Relaxed structures: Pm-3m HoRh(110) on Pmn21 AgCd2GaS4(100)

6 cells of HoRh(110) on 2 of AgCd2GaS4(100), with [001] along [001]; the film is strained by −2.1% and −3.6% in the plane and +3.2% along its normal. The learned potential PET-MAD placed the film on the substrate, for up to three pairs of terminations. DFT then relaxed up to 6 Å on each side of the interface, with the rest of the substrate held and the rest of the film rigid, and the same atoms of each slab alone.

The interface (12 Ag, 24 Cd, 12 Ga, 30 Ho, 30 Rh and 48 S atoms), relaxed in r2SCAN+rVV10:
156
Lattice="6.6091 0 0 0 13.8047 0 0 0 50.4" pbc="T T F"
S 2.684 4.896 7.646
S 2.684 11.798 7.646
S 5.941 2.275 8.204
S 5.941 9.177 8.204
Cd 0.461 4.504 8.501
Cd 0.461 11.406 8.501
Cd 3.536 2.828 8.574
Cd 3.536 9.73 8.574
Ag 3.234 5.634 9.99
Ag 3.234 12.536 9.99
Ga 0.045 1.249 10.086
S 2.342 1.209 10.083
S 5.837 6.006 10.097
S 2.342 8.111 10.083
Ga 0.045 8.152 10.086
S 5.837 12.908 10.097
S 5.892 2.262 12.001
S 5.892 9.165 12.001
Cd 0.034 4.694 12.105
Cd 0.034 11.596 12.105
Cd 3.35 2.215 12.162
Cd 3.35 9.117 12.162
S 2.581 4.654 12.261
S 2.581 11.557 12.261
S 2.542 0.928 14.162
Ag 0.008 1.112 14.162
Ga 3.316 5.688 14.162
S 5.591 5.676 14.162
S 2.542 7.831 14.162
Ag 0.008 8.015 14.162
Ga 3.316 12.591 14.162
S 5.591 12.578 14.162
S 2.567 4.667 16.058
S 2.567 11.569 16.058
Cd 3.335 2.244 16.174
Cd 0.03 4.659 16.218
Cd 3.335 9.146 16.174
Cd 0.03 11.561 16.218
S 5.872 2.236 16.334
S 5.872 9.138 16.334
Ga 0.011 1.214 18.23
S 2.287 1.226 18.23
Ag 3.312 5.79 18.23
S 5.847 5.974 18.23
Ga 0.011 8.116 18.23
S 2.287 8.129 18.23
Ag 3.312 12.692 18.23
S 5.847 12.876 18.23
S 5.872 2.236 20.126
S 5.872 9.138 20.126
Cd 0.03 4.659 20.241
Cd 0.03 11.561 20.241
Cd 3.335 2.244 20.286
Cd 3.335 9.146 20.286
S 2.567 4.667 20.401
S 2.567 11.569 20.401
S 2.542 0.928 22.297
Ag 0.008 1.112 22.297
Ga 3.316 5.688 22.297
S 5.591 5.676 22.297
S 2.542 7.831 22.297
Ag 0.008 8.015 22.297
Ga 3.316 12.591 22.297
S 5.591 12.578 22.297
S 2.567 4.667 24.194
S 2.567 11.569 24.194
Cd 3.335 2.244 24.309
Cd 3.335 9.146 24.309
Cd 0.03 4.659 24.354
Cd 0.03 11.561 24.354
S 5.872 2.236 24.469
S 5.872 9.138 24.469
Ag 3.404 12.952 26.162
S 2.309 8.017 26.278
Ga 0.043 8.109 26.334
Ga 0.026 1.235 26.371
Ag 3.333 5.66 26.435
S 5.867 5.973 26.398
S 5.924 12.875 26.418
S 2.291 1.395 26.471
Cd 3.371 9.353 28.085
S 5.766 2.344 28.164
S 5.928 9.23 28.182
Cd 0.102 4.708 28.421
S 2.699 11.761 28.406
Cd 0.174 11.664 28.488
Cd 3.232 2.247 28.702
S 2.61 4.732 28.683
Ag 6.313 7.828 30.171
S 2.651 8.215 30.198
Ag 6.249 1.805 30.508
Ga 3.046 5.964 30.635
Ga 3.187 11.676 30.637
S 5.672 5.434 30.676
S 5.725 12.189 30.734
S 2.615 0.932 30.754
Ho 0.983 4.258 32.53
Ho 1.127 8.932 32.541
Ho 4.324 8.855 32.469
Ho 0.995 13.433 32.477
Ho 4.359 13.663 32.594
Ho 4.35 4.118 32.675
Rh 6.012 6.728 32.777
Rh 5.961 10.995 32.842
Rh 2.6 2.122 32.894
Rh 2.744 11.207 32.911
Rh 2.697 6.569 32.992
Rh 6.04 1.973 33.096
Rh 2.667 4.22 35.134
Rh 5.993 4.245 35.141
Ho 1.023 6.543 35.143
Ho 4.357 6.543 35.141
Rh 2.695 8.852 35.098
Rh 6.005 8.852 35.077
Rh 2.677 13.43 35.122
Rh 5.992 13.437 35.147
Ho 1.048 1.916 35.203
Ho 4.315 1.924 35.231
Ho 1.024 11.157 35.154
Ho 4.356 11.153 35.152
Rh 2.687 1.923 37.596
Rh 5.992 1.923 37.596
Ho 1.035 4.224 37.596
Ho 4.34 4.224 37.596
Rh 2.687 6.525 37.596
Rh 5.992 6.525 37.596
Ho 1.035 8.826 37.596
Ho 4.34 8.826 37.596
Rh 2.687 11.126 37.596
Rh 5.992 11.126 37.596
Ho 1.035 13.427 37.596
Ho 4.34 13.427 37.596
Ho 1.036 1.92 40.074
Ho 4.341 1.92 40.074
Ho 1.036 6.522 40.074
Ho 4.341 6.522 40.074
Ho 1.036 11.123 40.074
Ho 4.341 11.123 40.074
Rh 2.687 4.22 40.165
Rh 5.992 4.22 40.165
Rh 2.687 8.822 40.165
Rh 5.992 8.822 40.165
Rh 2.687 13.423 40.165
Rh 5.992 13.423 40.165
Rh 2.688 1.915 42.35
Rh 5.993 1.915 42.35
Rh 2.688 6.516 42.35
Rh 5.993 6.516 42.35
Rh 2.688 11.118 42.35
Rh 5.993 11.118 42.35
Ho 1.035 4.221 42.671
Ho 4.34 4.221 42.671
Ho 1.035 8.823 42.671
Ho 4.34 8.823 42.671
Ho 1.035 13.424 42.671
Ho 4.34 13.424 42.671

The strained slab of Pm-3m HoRh(110) alone (30 Ho and 30 Rh atoms), relaxed in r2SCAN+rVV10:
60
Lattice="6.6091 0 0 0 13.8047 0 0 0 24" pbc="T T F"
Ho 1.046 4.272 7.024
Ho 4.351 4.274 7.024
Ho 1.046 8.876 7.024
Ho 4.35 8.873 7.024
Ho 1.046 13.476 7.024
Ho 4.35 13.476 7.024
Rh 2.698 1.971 7.317
Rh 6.002 1.971 7.317
Rh 2.697 6.573 7.317
Rh 6.003 6.572 7.317
Rh 2.698 11.174 7.317
Rh 6.002 11.174 7.317
Rh 2.698 4.273 9.507
Rh 6.003 4.273 9.507
Rh 2.698 8.874 9.507
Rh 6.002 8.874 9.507
Rh 2.698 13.476 9.507
Rh 6.003 13.476 9.507
Ho 1.046 1.972 9.553
Ho 4.35 1.972 9.553
Ho 1.046 6.574 9.552
Ho 4.35 6.574 9.553
Ho 1.046 11.175 9.553
Ho 4.35 11.175 9.552
Rh 2.698 1.972 11.998
Rh 6.003 1.972 11.998
Ho 1.046 4.273 11.998
Ho 4.351 4.273 11.998
Rh 2.698 6.574 11.998
Rh 6.003 6.574 11.998
Ho 1.046 8.875 11.998
Ho 4.351 8.875 11.998
Rh 2.698 11.175 11.998
Rh 6.003 11.175 11.998
Ho 1.046 13.476 11.998
Ho 4.351 13.476 11.998
Ho 1.047 1.969 14.476
Ho 4.352 1.969 14.476
Ho 1.047 6.571 14.476
Ho 4.352 6.571 14.476
Ho 1.047 11.172 14.476
Ho 4.352 11.172 14.476
Rh 2.698 4.269 14.566
Rh 6.003 4.269 14.566
Rh 2.698 8.871 14.566
Rh 6.003 8.871 14.566
Rh 2.698 13.472 14.566
Rh 6.003 13.472 14.566
Rh 2.699 1.964 16.752
Rh 6.004 1.964 16.752
Rh 2.699 6.565 16.752
Rh 6.004 6.565 16.752
Rh 2.699 11.167 16.752
Rh 6.004 11.167 16.752
Ho 1.046 4.27 17.073
Ho 4.351 4.27 17.073
Ho 1.046 8.872 17.073
Ho 4.351 8.872 17.073
Ho 1.046 13.473 17.073
Ho 4.351 13.473 17.073

The interface (12 Ag, 24 Cd, 12 Ga, 30 Ho, 30 Rh and 48 S atoms), relaxed in r2SCAN+rVV10:
156
Lattice="6.6091 0 0 0 13.8047 0 0 0 48" pbc="T T F"
S 2.26 1.436 6.51
S 2.26 8.338 6.51
S 5.91 5.937 6.606
S 5.91 12.839 6.606
Ga 0.283 0.88 7.237
Ag 3.529 6.31 7.218
Ga 0.283 7.782 7.237
Ag 3.529 13.212 7.218
Cd 0.031 4.655 8.639
Cd 0.031 11.557 8.639
Cd 3.299 2.227 8.662
S 5.863 2.232 8.689
Cd 3.299 9.129 8.662
S 5.863 9.135 8.689
S 2.572 4.667 8.892
S 2.572 11.569 8.892
S 2.583 0.945 10.759
S 5.599 5.622 10.762
Ga 3.32 5.684 10.786
S 2.583 7.848 10.759
S 5.599 12.524 10.762
Ga 3.32 12.586 10.786
Ag 0.047 1.029 10.851
Ag 0.047 7.931 10.851
S 2.567 4.667 12.677
S 2.567 11.569 12.677
Cd 3.335 2.244 12.792
Cd 0.03 4.659 12.837
Cd 3.335 9.146 12.792
Cd 0.03 11.561 12.837
S 5.872 2.236 12.952
S 5.872 9.138 12.952
Ga 0.011 1.214 14.848
S 2.287 1.226 14.848
Ag 3.312 5.79 14.848
S 5.847 5.974 14.848
Ga 0.011 8.116 14.848
S 2.287 8.129 14.848
Ag 3.312 12.692 14.848
S 5.847 12.876 14.848
S 5.872 2.236 16.744
S 5.872 9.138 16.744
Cd 3.335 2.244 16.904
Cd 0.03 4.659 16.86
Cd 3.335 9.146 16.904
Cd 0.03 11.561 16.86
S 2.567 4.667 17.02
S 2.567 11.569 17.02
S 2.542 0.928 18.916
Ag 0.008 1.112 18.916
Ga 3.316 5.688 18.916
S 5.591 5.676 18.916
S 2.542 7.831 18.916
Ag 0.008 8.015 18.916
Ga 3.316 12.591 18.916
S 5.591 12.578 18.916
S 2.567 4.667 20.812
S 2.567 11.569 20.812
Cd 3.335 2.244 20.927
Cd 3.335 9.146 20.927
Cd 0.03 4.659 20.972
Cd 0.03 11.561 20.972
S 5.872 2.236 21.087
S 5.872 9.138 21.087
Ga 0.011 1.214 22.983
S 2.287 1.226 22.983
Ag 3.312 5.79 22.983
S 5.847 5.974 22.983
Ga 0.011 8.116 22.983
S 2.287 8.129 22.983
Ag 3.312 12.692 22.983
S 5.847 12.876 22.983
S 5.862 2.244 24.874
S 5.889 9.143 24.887
Cd 3.376 9.335 24.928
Cd 0.028 4.664 24.977
Cd 0.066 11.54 24.966
Cd 3.336 2.128 25.093
S 2.549 4.562 25.055
S 2.558 11.695 25.293
Ga 3.243 5.785 26.819
S 2.487 7.916 26.805
Ag 0.059 1.106 26.989
S 5.534 5.734 26.972
S 5.566 12.595 26.971
S 2.588 0.987 27.211
Ag 6.537 8.114 27.191
Ga 3.308 12.609 27.28
S 2.452 4.965 28.784
Cd 6.352 4.44 28.945
Cd 3.059 2.49 29.238
Cd 3.088 8.301 29.187
S 2.742 11.593 29.314
Cd 6.402 12.29 29.262
S 6.027 1.925 29.407
S 6.053 9.025 29.489
Ho 1.237 5.734 31.331
Ho 4.426 5.65 31.276
Ho 1.169 10.174 31.253
Ho 4.49 10.313 31.256
Ho 4.515 0.9 31.43
Ho 1.162 1.001 31.362
Rh 6.129 3.443 31.509
Rh 6.097 7.768 31.603
Rh 2.787 12.619 31.582
Rh 2.835 3.401 31.745
Rh 2.862 7.958 31.752
Rh 6.177 12.512 31.817
Rh 6.127 5.618 33.825
Rh 2.822 0.97 33.893
Rh 6.135 1.003 33.897
Ho 1.164 3.32 33.882
Ho 4.484 3.312 33.88
Rh 2.828 5.63 33.893
Ho 1.156 7.932 33.922
Ho 4.496 7.93 33.912
Rh 2.824 10.21 33.888
Rh 6.131 10.206 33.881
Ho 1.196 12.478 33.952
Ho 4.459 12.472 33.96
Ho 1.174 0.995 36.349
Ho 4.478 0.995 36.349
Rh 2.826 3.296 36.349
Rh 6.13 3.296 36.349
Ho 1.174 5.597 36.349
Ho 4.478 5.597 36.349
Rh 2.826 7.898 36.349
Rh 6.13 7.898 36.349
Ho 1.174 10.198 36.349
Ho 4.478 10.198 36.349
Rh 2.826 12.499 36.349
Rh 6.13 12.499 36.349
Ho 1.175 3.293 38.827
Ho 4.479 3.293 38.827
Ho 1.175 7.895 38.827
Ho 4.479 7.895 38.827
Ho 1.175 12.496 38.827
Ho 4.479 12.496 38.827
Rh 2.825 0.991 38.917
Rh 6.13 0.991 38.917
Rh 2.825 5.593 38.917
Rh 6.13 5.593 38.917
Rh 2.825 10.194 38.917
Rh 6.13 10.194 38.917
Rh 2.827 3.288 41.103
Rh 6.131 3.288 41.103
Rh 2.827 7.889 41.103
Rh 6.131 7.889 41.103
Rh 2.827 12.491 41.103
Rh 6.131 12.491 41.103
Ho 1.174 0.993 41.424
Ho 4.478 0.993 41.424
Ho 1.174 5.594 41.424
Ho 4.478 5.594 41.424
Ho 1.174 10.196 41.424
Ho 4.478 10.196 41.424
